Relaxed surfaces of GeZrTe (P4/nmm)

Miller indices refer to the conventional cell with roughly a = 3.8 Å, c = 8.4 Å. A slab's termination, or an adsorbate's site, needn't be the most stable one. Unless it was free, the lattice is the bulk crystal's, which may come from another functional.

A (001) slab (4 Ge, 4 Te and 4 Zr atoms), relaxed in LDA:
12
Lattice="3.8221 0 0 0 3.8221 0 0 0 29.8952" pbc="T T F"
Te 0 1.911 7.402
Zr 1.911 0 8.628
Ge 0 0 10.72
Ge 1.911 1.911 10.72
Zr 0 1.911 12.83
Te 1.911 0 13.94
Te 0 1.911 15.956
Zr 1.911 0 17.065
Ge 0 0 19.175
Ge 1.911 1.911 19.175
Zr 0 1.911 21.267
Te 1.911 0 22.493

A (111) slab (10 Ge, 10 Te and 10 Zr atoms), relaxed in LDA:
30
Lattice="5.4052 0 0 2.7026 8.883 0 0 0 26.5931" pbc="T T F"
Te 4.054 2.528 7.59
Zr 1.351 1.516 7.793
Ge 2.705 8.03 8.223
Ge 5.402 8.03 8.223
Te 6.757 4.611 8.273
Zr 4.054 5.579 8.836
Zr 4.054 0.794 10.123
Te 1.351 1.866 10.506
Ge 2.718 7.239 10.707
Ge 5.39 7.239 10.707
Te 4.054 3.75 10.977
Zr 6.757 4.809 11.328
Zr 4.054 8.82 12.7
Te 4.054 1.006 12.989
Ge 2.687 6.416 13.297
Ge 5.421 6.416 13.297
Te 1.351 2.943 13.604
Zr 4.054 4.013 13.893
Zr 6.757 8.023 15.265
Te 1.351 0.199 15.616
Ge 2.718 5.594 15.886
Ge 5.39 5.594 15.886
Te 4.054 2.084 16.087
Zr 1.351 3.156 16.47
Zr 4.054 7.254 17.757
Te 6.757 8.221 18.32
Ge 2.705 4.802 18.37
Ge 5.402 4.802 18.37
Zr 4.054 2.433 18.8
Te 1.351 1.422 19.003

A (101) slab (8 Ge, 8 Te and 8 Zr atoms), relaxed in LDA:
24
Lattice="3.8221 0 0 0 9.2851 0 0 0 28.0264" pbc="T T F"
Te 0 2.248 7.359
Ge 0 7.612 7.949
Zr 1.911 0.47 8.736
Zr 0 4.991 8.892
Ge 1.911 6.987 9.576
Te 1.911 3.204 10.072
Te 0 0.595 10.934
Ge 0 6.13 11.431
Zr 0 3.425 12.297
Zr 1.911 8.08 12.254
Ge 1.911 5.371 13.12
Te 1.911 1.627 13.566
Te 0 8.29 14.46
Ge 0 4.546 14.906
Zr 1.911 6.492 15.73
Zr 0 1.837 15.772
Ge 1.911 3.787 16.596
Te 1.911 0.037 17.093
Te 0 6.713 17.954
Ge 0 2.93 18.45
Zr 1.911 4.926 19.134
Zr 0 0.162 19.291
Ge 1.911 2.305 20.077
Te 1.911 7.669 20.667

A (110) slab (20 Ge, 20 Te and 20 Zr atoms), relaxed in LDA:
60
Lattice="8.4619 0 0 0 10.8104 0 0 0 28.5131" pbc="T T F"
Ge 8.367 0.067 7.789
Ge 8.365 8.045 7.792
Te 5.704 9.46 8.5
Te 3.061 1.333 8.631
Te 5.342 4.053 8.619
Te 3.056 6.776 8.62
Zr 1.954 9.459 8.951
Zr 6.327 1.373 9.054
Zr 2.216 4.056 9.11
Zr 6.328 6.734 9.05
Ge 0.009 2.727 10.125
Ge 0.009 5.383 10.125
Ge 8.44 0.024 10.325
Ge 8.44 8.081 10.331
Zr 6.343 4.058 11.547
Te 3.243 9.459 11.478
Zr 2.124 1.344 11.561
Te 5.209 1.355 11.593
Te 3.268 4.053 11.609
Zr 2.122 6.762 11.55
Te 5.202 6.753 11.581
Zr 6.322 9.457 11.555
Ge 8.455 0.004 12.931
Ge 8.458 2.713 12.852
Ge 0.004 5.396 12.882
Ge 0.002 8.106 12.96
Zr 6.366 6.758 14.244
Zr 2.106 9.461 14.235
Te 5.25 9.46 14.25
Zr 6.356 1.35 14.278
Te 3.212 1.351 14.263
Zr 2.096 4.053 14.269
Te 5.267 4.053 14.261
Te 3.195 6.757 14.252
Ge 8.46 2.705 15.553
Ge 8.458 5.415 15.631
Ge 0.007 10.807 15.582
Ge 0.004 8.097 15.662
Te 3.26 4.058 16.932
Te 5.194 6.757 16.904
Te 3.253 9.455 16.92
Zr 2.14 1.353 16.958
Te 5.219 1.351 17.035
Zr 6.34 4.048 16.963
Zr 2.119 6.753 16.966
Zr 6.337 9.466 16.952
Ge 0.022 2.729 18.182
Ge 0.022 10.786 18.188
Ge 8.453 5.427 18.389
Ge 8.453 8.083 18.388
Zr 6.246 6.755 19.403
Zr 2.134 4.077 19.463
Zr 2.135 9.438 19.459
Zr 6.507 1.351 19.562
Te 5.406 4.035 19.893
Te 3.12 6.757 19.894
Te 5.401 9.478 19.882
Te 2.758 1.351 20.013
Ge 0.097 2.766 20.721
Ge 0.095 10.743 20.724

A (203) slab (14 Ge, 14 Te and 14 Zr atoms), relaxed in LDA:
42
Lattice="3.8221 0 0 0 20.4424 0 0 0 26.0748" pbc="T T F"
Te 0 3.899 7.639
Ge 0 0.059 7.719
Zr 0 17.859 8.242
Te 1.911 15.79 8.695
Zr 1.911 1.972 8.8
Te 0 12.714 8.932
Ge 0 8.897 8.983
Ge 1.911 19.611 9.239
Zr 0 6.198 9.574
Zr 1.911 10.887 10.089
Ge 1.911 8.074 10.506
Te 1.911 4.332 10.565
Ge 0 18.377 10.868
Te 0 1.652 11.009
Zr 0 15.507 10.959
Te 1.911 13.462 11.778
Zr 1.911 20.103 12.063
Ge 0 6.956 12.261
Te 0 10.729 12.287
Ge 1.911 17.25 12.286
Zr 0 4.175 12.763
Zr 1.911 8.764 13.312
Te 1.911 2.21 13.788
Ge 1.911 5.983 13.814
Ge 0 16.131 13.789
Zr 0 13.279 14.012
Te 0 19.92 14.297
Te 1.911 11.287 15.066
Zr 1.911 17.874 15.116
Ge 1.911 15.004 15.207
Te 0 8.607 15.51
Ge 0 4.865 15.569
Zr 0 2.052 15.986
Zr 1.911 6.741 16.501
Ge 0 13.771 16.836
Te 1.911 0.225 17.142
Ge 1.911 4.042 17.092
Zr 0 10.967 17.275
Te 0 17.591 17.38
Zr 1.911 15.522 17.833
Te 1.911 9.04 18.436
Ge 1.911 12.88 18.356

A (212) slab (14 Ge, 14 Te and 14 Zr atoms), relaxed in LDA:
42
Lattice="8.5464 0 0 1.7093 9.1264 0 0 0 26.0613" pbc="T T F"
Te 2.573 6.812 7.365
Ge 1.745 1.399 8.046
Zr 4.969 8.151 8.158
Ge 4.211 1.618 8.708
Zr 2.637 3.933 8.758
Te 7.686 7.488 8.827
Te 5.208 5.175 8.915
Ge 6.85 1.97 9.477
Zr 1.704 8.78 9.472
Ge 0.817 2.275 10.263
Zr 7.656 4.559 10.302
Te 1.682 5.891 10.572
Te 4.231 8.042 10.776
Ge 3.412 2.546 11.047
Zr 5.126 0.251 11.065
Ge 5.992 2.859 11.831
Zr 4.271 5.167 11.802
Te 6.836 6.515 12.207
Te 9.402 8.711 12.228
Zr 1.686 0.944 12.676
Ge 8.526 3.208 12.663
Ge 2.585 3.515 13.398
Zr 9.424 5.779 13.385
Te 3.418 7.139 13.834
Te 4.274 0.208 13.854
Ge 5.119 3.864 14.23
Zr 6.84 1.556 14.259
Ge 7.698 4.177 15.014
Zr 5.984 6.472 14.997
Te 8.589 7.807 15.285
Te 0.882 0.831 15.489
Zr 3.455 2.163 15.759
Ge 1.747 4.448 15.798
Ge 4.261 4.753 16.584
Zr 2.57 7.07 16.589
Te 5.903 1.548 17.147
Te 5.134 8.361 17.235
Zr 8.474 2.789 17.303
Ge 6.9 5.104 17.353
Zr 7.851 7.698 17.903
Ge 9.365 5.324 18.016
Te 1.7 9.037 18.697

A (302) slab (18 Ge, 18 Te and 18 Zr atoms), relaxed in LDA:
54
Lattice="3.8221 0 0 0 26.5117 0 0 0 27.1741" pbc="T T F"
Te 0 2.497 7.448
Ge 0 25.265 8.539
Te 0 19.981 8.562
Zr 0 5.287 8.664
Ge 1.911 7.268 9.041
Zr 1.911 0.937 9.068
Ge 0 16.166 9.585
Te 0 10.726 9.669
Zr 0 22.802 9.797
Te 1.911 3.76 10.056
Zr 1.911 18.376 10.142
Ge 1.911 24.857 10.235
Ge 0 6.977 10.801
Zr 0 13.675 10.84
Te 0 1.361 11.24
Zr 1.911 9.131 11.248
Te 1.911 21.215 11.194
Ge 1.911 15.733 11.267
Zr 0 4.362 12.174
Te 1.911 12.051 12.224
Ge 0 24.268 12.19
Te 0 18.76 12.309
Ge 1.911 6.438 12.675
Zr 1.911 26.294 12.774
Ge 0 15.124 13.227
Te 0 9.57 13.437
Zr 0 21.709 13.362
Te 1.911 2.778 13.737
Zr 1.911 17.151 13.813
Ge 1.911 23.736 13.947
Zr 0 12.566 14.4
Ge 0 5.91 14.499
Te 1.911 20.1 14.865
Te 0 0.297 14.951
Zr 1.911 7.986 15
Ge 1.911 14.591 14.984
Zr 0 3.217 15.926
Te 1.911 10.987 15.934
Ge 0 23.126 15.907
Te 0 17.644 15.98
Zr 1.911 25.185 16.334
Ge 1.911 5.371 16.373
Ge 0 14.002 16.939
Zr 0 20.484 17.032
Te 0 8.588 17.119
Zr 1.911 16.058 17.377
Te 1.911 1.622 17.505
Ge 1.911 22.694 17.589
Ge 0 5.08 18.133
Zr 0 11.411 18.106
Zr 1.911 7.061 18.51
Ge 1.911 13.594 18.635
Te 1.911 18.878 18.612
Te 1.911 9.851 19.726

A (313) slab (20 Ge, 20 Te and 20 Zr atoms), relaxed in LDA:
60
Lattice="9.2851 0 0 -1.5733 11.9836 0 0 0 26.9085" pbc="T T F"
Te 2.173 0.902 7.393
Ge 7.612 1.014 8.051
Zr 0.384 2.879 8.43
Te 0.593 9.182 8.454
Zr 4.962 1.297 8.847
Ge 6.935 3.268 9.055
Ge 6 9.334 9.059
Te 3.257 3.564 9.293
Zr -1.148 11.385 9.297
Te 0.528 5.564 9.464
Zr 3.368 9.622 9.928
Ge 6.088 5.684 10.107
Ge 5.374 11.609 10.096
Zr 8.068 7.775 10.352
Te 1.617 11.799 10.508
Te 0.613 1.837 10.937
Zr 3.4 5.891 10.986
Ge 5.34 7.999 11.181
Ge 6.153 2.029 11.253
Zr 8.107 4.106 11.523
Te 1.603 8.114 11.572
Te -0.995 10.217 11.927
Zr 3.424 2.291 12.05
Ge 5.381 4.375 12.316
Ge 4.543 10.337 12.362
Zr 8.052 0.418 12.663
Te 1.623 4.476 12.728
Te 8.271 6.588 12.999
Zr 1.847 10.591 13.18
Ge 5.354 0.703 13.442
Ge 4.563 6.694 13.467
Zr 6.497 8.79 13.729
Te 1.646 0.809 13.91
Te 8.294 2.921 14.18
Zr 1.865 6.979 14.246
Ge 3.801 9.044 14.546
Ge 4.536 3.022 14.593
Zr 6.493 5.106 14.859
Te 0.053 9.164 14.982
Te 6.741 11.267 15.337
Zr 1.81 3.291 15.386
Ge 3.764 5.368 15.655
Ge 3.004 11.381 15.727
Zr 6.517 1.506 15.922
Te 0.019 5.56 15.971
Te 6.726 7.582 16.401
Zr 0.275 11.606 16.557
Ge 3.829 1.713 16.802
Ge 2.97 7.771 16.812
Zr 4.975 9.759 16.981
Te 0.104 1.833 17.444
Te 6.66 3.833 17.616
Zr 0.207 7.996 17.612
Ge 2.344 10.047 17.849
Ge 2.982 4.129 17.854
Zr 4.955 6.1 18.061
Zr 0.248 4.518 18.478
Te 7.75 10.199 18.455
Ge 2.305 6.384 18.857
Te 7.744 6.495 19.515

A (312) slab (18 Ge, 18 Te and 18 Zr atoms), relaxed in LDA:
54
Lattice="10.041 0 0 4.2215 10.5932 0 0 0 26.0166" pbc="T T F"
Te 12.265 8.778 7.385
Te 6.585 1.567 8.504
Ge 5.762 10.078 8.493
Ge 8.708 4.852 8.559
Zr 9.725 7.38 8.559
Zr 4.492 7.516 8.576
Te 12.025 5.792 9.095
Ge 7.118 8.072 9.356
Zr 8.93 0.13 9.499
Zr 4.012 0.091 9.631
Ge 10.084 2.791 9.553
Te 5.18 4.915 9.578
Te 10.61 9.287 10.395
Zr 7.494 3.423 10.637
Ge 1.469 0.836 10.665
Ge 8.585 6.112 10.741
Zr 2.518 3.495 10.756
Te 3.644 8.27 11.049
Te 4.896 2.03 11.526
Ge 10.023 4.118 11.831
Zr 6.054 6.775 11.814
Zr 11.118 6.777 11.837
Ge 7.127 9.425 11.851
Te 8.071 0.993 12.124
Te 3.456 5.351 12.727
Ge 1.468 2.183 13.02
Ge 8.573 7.47 12.997
Zr 4.627 10.141 13.021
Zr 9.635 10.106 12.996
Te 6.585 4.302 13.289
Te 12.011 8.66 13.893
Ge 2.914 0.228 14.166
Zr 3.987 2.878 14.203
Zr 8.964 2.876 14.18
Ge 10.059 5.535 14.186
Te 5.145 7.623 14.491
Te 6.397 1.383 14.968
Ge 1.456 3.541 15.275
Zr 7.523 6.158 15.261
Zr 2.547 6.23 15.38
Ge 8.572 8.817 15.352
Te 9.471 0.366 15.621
Te 4.861 4.738 16.439
Zr 6.029 9.562 16.386
Ge 9.998 6.862 16.464
Zr 11.151 9.523 16.518
Ge 2.923 1.581 16.661
Te 8.057 3.861 16.921
Zr 5.549 2.137 17.441
Zr 10.357 2.273 17.457
Ge 11.374 4.801 17.457
Te 3.456 8.086 17.513
Ge 8.501 10.169 17.523
Te 7.817 0.875 18.632

A (304) slab (20 Ge, 20 Te and 20 Zr atoms), relaxed in LDA with the first 24 atoms held:
60
Lattice="3.8221 0 0 0 29.6339 0 0 0 26.4596" pbc="T T F"
Te 1.911 11.742 11.297
Ge 1.911 15.484 11.32
Zr 0 22.903 11.327
Ge 0 5.277 11.866
Te 0 9.018 11.888
Zr 1.911 27.491 11.859
Zr 0 2.49 12.418
Te 1.911 20.963 12.389
Ge 1.911 24.704 12.411
Zr 1.911 7.078 12.95
Ge 0 14.498 12.957
Te 0 18.239 12.979
Te 1.911 0.55 13.48
Ge 1.911 4.291 13.503
Zr 0 11.711 13.509
Zr 1.911 16.299 14.042
Ge 0 23.718 14.048
Te 0 27.46 14.071
Te 1.911 9.77 14.572
Ge 1.911 13.512 14.594
Zr 0 20.931 14.601
Ge 0 3.305 15.14
Zr 1.911 25.52 15.133
Te 0 7.047 15.162
Te 0 1.97 7.367
Ge 0 27.668 7.565
Zr 0 25.037 8.295
Te 0 11.09 8.489
Zr 1.911 0.057 8.552
Ge 0 7.163 8.604
Te 1.911 23.043 9.009
Ge 1.911 26.879 9.112
Zr 0 4.444 9.215
Te 0 20.083 9.562
Zr 1.911 9.175 9.672
Ge 0 16.294 9.74
Ge 1.911 6.342 10.14
Te 1.911 2.552 10.206
Zr 0 13.606 10.318
Zr 1.911 18.297 10.786
Te 0 29.487 10.754
Ge 0 25.708 10.871
Ge 1.911 22.715 15.589
Zr 0 0.492 15.673
Te 1.911 18.936 15.705
Zr 1.911 5.183 16.141
Ge 0 12.447 16.32
Te 0 16.237 16.253
Ge 1.911 2.495 16.719
Zr 0 9.614 16.787
Te 1.911 28.34 16.898
Zr 1.911 14.345 17.245
Ge 0 21.544 17.348
Te 0 25.38 17.45
Ge 1.911 11.626 17.855
Zr 0 18.732 17.907
Te 1.911 7.699 17.97
Zr 1.911 23.386 18.164
Ge 1.911 20.755 18.894
Te 1.911 16.819 19.092
